Relaxed point defects in WO3 (P21/c)

Each is one defect in a periodic cell, named by the atoms that it adds and removes. Nearby atoms may have rearranged, and its site needn't be the most stable one. Unless it was free, the lattice is the bulk crystal's, which may come from another functional.

One interstitial Co atom (CoO48W16, charge +3, atomic moments summing to 3.9 μB), loosely relaxed in r2SCAN:
65
Lattice="0 -10.3865 0 10.57 0 0.0106 5.0921 -5.1933 7.7446" pbc="T T T"
O 4.039 -1.703 0.021
O 1.352 -8.65 0.06
O 9.274 -6.827 0.076
O 9.254 -1.657 0.115
Co 3.365 -9.074 0.249
O 2.521 -10.403 1.507
O 4.96 -10.055 1.478
W 6.603 -9.155 1.63
O 2.487 -5.377 1.614
O 4.998 -4.985 1.623
W 1.287 -4.022 1.644
O 7.688 -10.579 1.698
O 10.282 -10.176 1.72
O 7.666 -5.314 1.673
O 10.334 -5.012 1.7
W 6.412 -3.859 1.658
W 11.615 -9.012 1.835
W 9.205 -11.848 2.222
W 3.855 -11.682 2.187
O 2.806 -7.975 2.209
O 8.059 -7.943 2.224
O 5.487 -7.532 2.171
W 9.034 -6.412 2.232
O 2.726 -2.685 2.181
O 10.716 -2.42 2.225
O 5.441 -2.318 2.182
O 10.688 -7.535 2.288
W 3.971 -6.563 2.276
O 8.024 -2.805 2.262
O 11.817 -9.49 3.835
O 6.492 -9.415 3.825
O 6.46 -4.327 3.834
O 11.869 -4.285 3.797
O 3.859 -11.265 3.876
O 9.046 -6.047 3.946
O 9.169 -11.361 3.955
O 3.915 -6.137 3.96
O 7.595 -12.844 5.428
O 10.256 -13.231 5.465
O 12.944 -12.825 5.507
W 6.436 -8.99 5.527
O 10.235 -8.026 5.529
O 12.91 -7.637 5.544
W 6.46 -3.855 5.517
W 11.779 -3.824 5.488
O 4.94 -13.231 5.581
W 11.841 -9.054 5.563
O 4.912 -8.016 5.561
O 7.598 -7.576 5.566
W 9.123 -11.624 5.955
O 10.653 -5.416 6.048
W 14.448 -11.659 6.114
O 5.334 -10.595 6.052
O 10.592 -10.622 6.129
O 7.935 -10.287 6.104
O 13.208 -10.255 6.102
W 9.224 -6.532 6.063
O 13.268 -5.056 6.094
W 14.453 -6.407 6.156
O 5.407 -5.431 6.157
O 8.059 -4.877 6.357
O 11.779 -13.924 7.681
O 9.004 -12.494 7.658
O 6.399 -8.775 7.693
O 11.659 -8.71 7.696

One interstitial Co atom (CoO48W16, charge +1, atomic moments summing to 3.9 μB), loosely relaxed in r2SCAN:
65
Lattice="0 -10.3865 0 10.57 0 0.0106 5.0921 -5.1933 7.7446" pbc="T T T"
O 1.267 -8.466 0.011
O 4.048 -6.865 0.019
O 3.95 -1.697 0.048
O 9.284 -1.625 0.045
Co 0.879 -6.449 0.313
O 2.342 -5.489 1.505
O 2.418 -10.573 1.599
O 7.715 -5.364 1.628
O 10.368 -5.067 1.552
W 6.561 -3.901 1.645
O 7.723 -10.521 1.698
O 5.044 -10.218 1.67
O 10.365 -10.2 1.702
W 1.31 -9.134 1.72
W 6.53 -9.09 1.669
O 5.029 -4.998 1.708
W 1.278 -3.822 1.683
W 3.958 -11.695 2.21
W 9.164 -11.668 2.196
O 2.781 -7.991 2.204
O 5.409 -7.604 2.207
O 10.713 -7.534 2.167
W 3.924 -6.489 2.197
O 2.767 -2.798 2.235
O 8.016 -2.755 2.165
O 10.675 -2.453 2.185
O 5.405 -2.42 2.213
O 8.02 -7.946 2.263
W 9.139 -6.496 2.251
O 11.807 -9.397 3.811
O 6.562 -4.254 3.831
O 11.807 -4.334 3.823
O 3.88 -11.282 3.924
O 9.175 -11.334 3.913
O 6.452 -9.529 3.882
O 3.858 -6.117 3.91
O 9.106 -6.057 3.939
O 4.949 -13.159 5.454
O 10.268 -13.207 5.532
W 11.712 -8.95 5.527
O 10.204 -7.979 5.503
O 7.6 -7.637 5.532
W 11.746 -4.044 5.548
W 6.445 -3.779 5.508
O 7.644 -12.799 5.552
O 12.878 -12.815 5.557
W 6.5 -9.182 5.587
O 4.952 -8.024 5.597
O 12.899 -7.586 5.554
W 14.238 -11.678 6.02
O 10.682 -10.581 6.042
O 10.585 -5.423 6.046
W 9.253 -11.702 6.051
O 7.995 -10.234 6.062
O 13.261 -10.182 6.093
W 8.978 -6.457 6.099
W 14.514 -6.505 6.074
O 5.353 -5.355 6.081
O 13.241 -5.035 6.051
O 7.909 -5.012 6.188
O 5.426 -10.666 6.28
O 11.679 -13.944 7.701
O 14.376 -12.11 7.744
O 6.463 -8.655 7.717
O 11.649 -8.728 7.676

One interstitial Co atom (CoO48W16, charge -1, atomic moments summing to 3.9 μB), loosely relaxed in r2SCAN:
65
Lattice="0 -10.3865 0 10.57 0 0.0106 5.0921 -5.1933 7.7446" pbc="T T T"
O 4.001 -6.874 0.034
O 3.938 -1.688 0.059
O 9.254 -1.627 0.057
Co 0.876 -6.449 0.308
O 2.368 -5.464 1.524
O 10.377 -5.069 1.543
O 2.439 -10.558 1.627
O 7.749 -10.508 1.706
O 5.07 -10.226 1.663
O 10.378 -10.204 1.695
W 1.314 -9.09 1.718
W 6.54 -9.053 1.671
O 7.742 -5.357 1.657
O 5.051 -5.02 1.699
W 6.564 -3.85 1.663
W 1.285 -3.795 1.686
O 10.723 -7.544 2.132
W 3.948 -11.651 2.191
W 9.168 -11.631 2.2
O 2.774 -7.985 2.222
O 5.408 -7.612 2.194
W 3.926 -6.457 2.194
W 9.137 -6.459 2.245
O 2.759 -2.782 2.242
O 8.014 -2.74 2.191
O 5.401 -2.437 2.162
O 10.683 -2.439 2.176
O 8.03 -7.938 2.259
O 11.775 -9.411 3.81
O 6.538 -4.269 3.821
O 11.772 -4.316 3.815
O 3.922 -11.293 3.923
O 9.173 -11.323 3.927
O 6.453 -9.507 3.859
O 3.868 -6.118 3.917
O 9.149 -6.07 3.95
O 4.967 -13.159 5.493
O 10.266 -13.178 5.544
O 12.892 -12.837 5.539
W 11.736 -9.051 5.544
O 7.605 -7.647 5.519
W 11.706 -4.011 5.547
W 6.467 -3.877 5.525
O 7.639 -12.811 5.55
W 6.459 -9.15 5.573
O 4.953 -8.015 5.596
O 10.231 -7.973 5.562
O 12.909 -7.618 5.55
W 14.291 -11.742 6.002
O 13.256 -10.218 6.038
W 9.161 -11.705 6.06
O 10.644 -10.57 6.052
O 7.97 -10.23 6.087
W 9.03 -6.524 6.088
W 14.425 -6.506 6.079
O 5.317 -5.351 6.073
O 10.57 -5.399 6.072
O 7.9 -5.041 6.128
O 13.214 -5.046 6.057
O 5.422 -10.651 6.29
O 11.695 -13.932 7.693
O 6.383 -13.691 7.727
O 14.385 -12.11 7.746
O 6.466 -8.657 7.711
O 11.694 -8.744 7.678

One interstitial Co atom (CoO48W16, charge -3, atomic moments summing to 2 μB), loosely relaxed in r2SCAN:
65
Lattice="0 -10.3865 0 10.57 0 0.0106 5.0921 -5.1933 7.7446" pbc="T T T"
O 3.992 -6.873 0.046
O 9.232 -6.898 0.026
O 3.957 -1.676 0.059
O 9.254 -1.64 0.068
Co 0.729 -6.521 0.342
O 2.385 -5.43 1.586
O 10.352 -5.028 1.584
O 2.437 -10.552 1.651
O 7.74 -10.522 1.697
O 5.067 -10.215 1.662
O 10.366 -10.194 1.681
W 1.294 -9.068 1.715
W 6.552 -9.057 1.678
O 7.713 -5.354 1.685
O 5.045 -5.012 1.687
W 1.291 -3.816 1.681
W 6.547 -3.836 1.683
W 3.923 -11.643 2.172
W 9.188 -11.642 2.195
O 2.777 -7.976 2.213
O 5.416 -7.61 2.201
O 10.721 -7.555 2.152
W 3.93 -6.458 2.19
W 9.121 -6.449 2.211
O 2.761 -2.778 2.23
O 8.029 -2.747 2.201
O 5.403 -2.421 2.186
O 10.697 -2.421 2.186
O 8.03 -7.95 2.263
O 6.458 -9.508 3.848
O 11.784 -9.434 3.807
O 6.521 -4.267 3.817
O 11.776 -4.302 3.804
O 3.902 -11.298 3.918
O 9.175 -11.312 3.921
O 3.871 -6.118 3.914
O 9.152 -6.084 3.93
O 4.98 -13.145 5.516
O 7.656 -12.822 5.529
O 12.916 -12.845 5.516
O 7.633 -7.651 5.502
O 12.926 -7.627 5.544
W 11.738 -3.974 5.536
W 6.481 -3.924 5.546
O 10.276 -13.159 5.553
W 6.482 -9.134 5.566
W 11.752 -9.102 5.55
O 4.972 -7.997 5.597
O 10.26 -7.956 5.557
W 14.346 -11.749 5.992
O 13.243 -10.233 6.026
W 9.134 -11.725 6.061
O 10.619 -10.555 6.06
O 7.958 -10.23 6.082
W 9.085 -6.537 6.07
W 14.402 -6.525 6.08
O 10.575 -5.371 6.069
O 5.304 -5.347 6.066
O 7.906 -5.056 6.091
O 13.204 -5.056 6.066
O 5.397 -10.616 6.258
O 11.707 -13.917 7.702
O 6.418 -13.762 7.69
O 6.465 -8.657 7.708
O 11.704 -8.728 7.692

One interstitial Co atom (CoO48W16, atomic moments summing to 1 μB), loosely relaxed in r2SCAN:
65
Lattice="0 -10.3865 0 10.57 0 0.0106 5.0921 -5.1933 7.7446" pbc="T T T"
O 1.47 -8.756 0.012
O 3.93 -7.022 0.025
O 3.921 -1.592 0.014
O 9.256 -1.622 0.049
O 9.253 -6.873 0.089
Co 3.556 -9.615 0.202
O 4.937 -10.111 1.528
O 7.684 -10.563 1.703
O 2.444 -10.548 1.686
O 10.325 -10.184 1.699
W 6.612 -9.04 1.683
O 2.445 -5.354 1.66
O 7.702 -5.365 1.667
O 5.048 -4.998 1.656
O 10.334 -5.004 1.675
W 1.273 -3.884 1.654
W 6.544 -3.874 1.656
W 1.201 -9.028 1.768
O 5.44 -2.364 2.135
W 3.915 -11.712 2.235
W 9.19 -11.692 2.205
O 8.045 -7.953 2.224
O 5.427 -7.589 2.175
O 10.691 -7.588 2.202
W 3.917 -6.474 2.207
W 9.169 -6.411 2.194
O 2.773 -2.759 2.216
O 8.037 -2.777 2.194
O 10.703 -2.416 2.171
O 2.757 -7.962 2.253
O 6.451 -9.485 3.812
O 11.79 -9.486 3.844
O 6.514 -4.285 3.809
O 11.783 -4.262 3.813
O 3.918 -11.345 3.941
O 9.172 -11.327 3.917
O 3.889 -6.104 3.913
O 9.139 -6.101 3.93
O 7.603 -12.797 5.493
W 6.4 -9.156 5.537
O 7.616 -7.613 5.514
O 12.926 -7.648 5.545
W 6.498 -3.932 5.521
W 11.713 -3.943 5.531
O 4.976 -13.214 5.627
O 10.239 -13.173 5.55
O 12.921 -12.829 5.558
W 11.844 -9.171 5.581
O 4.967 -7.977 5.561
O 10.253 -8.012 5.595
W 9.127 -6.647 5.988
O 5.371 -5.388 6.049
O 10.609 -5.386 6.048
O 13.235 -5.033 6.046
W 14.397 -11.804 6.1
W 9.093 -11.691 6.065
O 5.317 -10.593 6.061
O 10.602 -10.586 6.096
O 13.245 -10.251 6.093
O 7.943 -10.222 6.079
W 14.394 -6.486 6.076
O 8.033 -4.925 6.15
O 11.726 -13.913 7.707
O 6.424 -8.729 7.687
O 11.709 -8.74 7.681

One interstitial Co atom (CoO48W16, charge +2, atomic moments summing to 2.9 μB), loosely relaxed in r2SCAN:
65
Lattice="0 -10.3865 0 10.57 0 0.0106 5.0921 -5.1933 7.7446" pbc="T T T"
O 1.389 -8.698 0.042
O 3.999 -1.686 0.038
O 9.246 -6.812 0.07
O 9.249 -1.644 0.093
Co 3.53 -9.082 0.282
O 4.916 -10.029 1.509
O 2.428 -10.525 1.624
W 6.596 -9.165 1.649
O 2.455 -5.403 1.625
O 4.997 -4.97 1.64
W 1.279 -4.026 1.647
O 7.652 -10.607 1.706
O 10.249 -10.163 1.69
O 7.669 -5.337 1.716
O 10.319 -4.998 1.69
W 6.421 -3.848 1.668
W 11.64 -9.049 1.789
O 5.459 -2.309 2.145
W 9.221 -11.839 2.22
W 3.811 -11.702 2.194
O 2.844 -8.019 2.169
O 8.07 -7.979 2.216
O 5.504 -7.522 2.174
O 10.713 -7.539 2.23
W 3.969 -6.571 2.243
W 9.056 -6.444 2.219
O 2.773 -2.777 2.221
O 8.056 -2.817 2.245
O 10.752 -2.395 2.205
O 11.785 -9.452 3.831
O 6.471 -9.419 3.82
O 6.465 -4.283 3.837
O 11.826 -4.282 3.805
O 9.184 -11.366 3.935
O 3.884 -11.31 3.892
O 3.892 -6.155 3.934
O 9.096 -6.095 3.937
O 10.231 -13.233 5.504
O 7.596 -12.814 5.465
O 12.922 -12.817 5.505
W 6.44 -8.988 5.526
O 7.587 -7.575 5.545
O 12.896 -7.62 5.544
W 6.479 -3.841 5.53
W 11.766 -3.817 5.497
O 4.939 -13.227 5.616
W 11.807 -9.033 5.556
O 4.906 -8.019 5.568
O 10.218 -8.02 5.561
W 9.128 -11.601 6.008
W 14.445 -11.643 6.104
O 5.344 -10.593 6.066
O 10.616 -10.601 6.111
O 7.948 -10.24 6.085
O 13.221 -10.242 6.062
W 9.191 -6.487 6.078
W 14.439 -6.404 6.133
O 5.389 -5.424 6.118
O 10.653 -5.415 6.076
O 13.261 -5.04 6.077
O 8.036 -4.923 6.257
O 11.76 -13.936 7.694
O 9.038 -12.311 7.689
O 6.414 -8.767 7.696
O 11.686 -8.731 7.701

One interstitial Co atom (CoO48W16, charge +4, atomic moments summing to 1 μB), loosely relaxed in r2SCAN:
65
Lattice="0 -10.3865 0 10.57 0 0.0106 5.0921 -5.1933 7.7446" pbc="T T T"
O 4.081 -1.712 0.02
O 1.445 -8.627 0.105
O 9.29 -6.81 0.081
O 9.247 -1.635 0.116
Co 3.218 -9.115 0.421
O 2.459 -10.452 1.43
O 4.867 -9.979 1.402
W 6.589 -9.145 1.602
O 2.458 -5.414 1.619
O 4.97 -4.954 1.647
O 7.626 -10.597 1.709
O 10.221 -10.138 1.721
O 7.619 -5.328 1.671
O 10.305 -5.003 1.719
W 1.272 -4.03 1.651
W 6.405 -3.838 1.671
W 11.552 -9.007 1.934
O 2.904 -8.117 2.07
O 5.51 -7.497 2.121
W 9.184 -11.854 2.231
W 3.863 -11.683 2.167
O 8.064 -7.947 2.192
W 3.986 -6.552 2.216
W 8.997 -6.386 2.234
O 2.725 -2.674 2.155
O 10.7 -2.417 2.212
O 5.453 -2.288 2.189
O 10.695 -7.504 2.304
O 8.009 -2.823 2.264
O 11.851 -9.48 3.82
O 6.481 -9.369 3.812
O 11.89 -4.272 3.778
O 9.162 -11.361 3.941
O 3.854 -11.252 3.852
O 3.866 -6.227 3.911
O 6.463 -4.34 3.853
O 9.008 -6.038 3.957
O 10.29 -13.204 5.438
O 7.63 -12.867 5.402
O 12.981 -12.828 5.503
W 6.456 -8.985 5.523
O 10.245 -8.043 5.524
W 6.487 -3.854 5.535
W 11.788 -3.815 5.469
O 4.977 -13.235 5.607
W 11.875 -9.09 5.603
O 4.924 -8.008 5.58
O 12.908 -7.658 5.587
O 7.603 -7.548 5.592
W 9.125 -11.635 5.991
O 5.329 -10.586 6.027
O 10.666 -5.414 6.014
W 14.476 -11.684 6.115
O 7.921 -10.286 6.087
O 13.215 -10.265 6.098
W 9.275 -6.575 6.055
O 13.294 -5.062 6.051
O 10.592 -10.61 6.15
W 14.479 -6.406 6.16
O 5.444 -5.433 6.176
O 8.129 -4.781 6.541
O 8.987 -12.503 7.634
O 11.798 -13.931 7.658
O 6.39 -8.791 7.701
O 11.648 -8.719 7.702
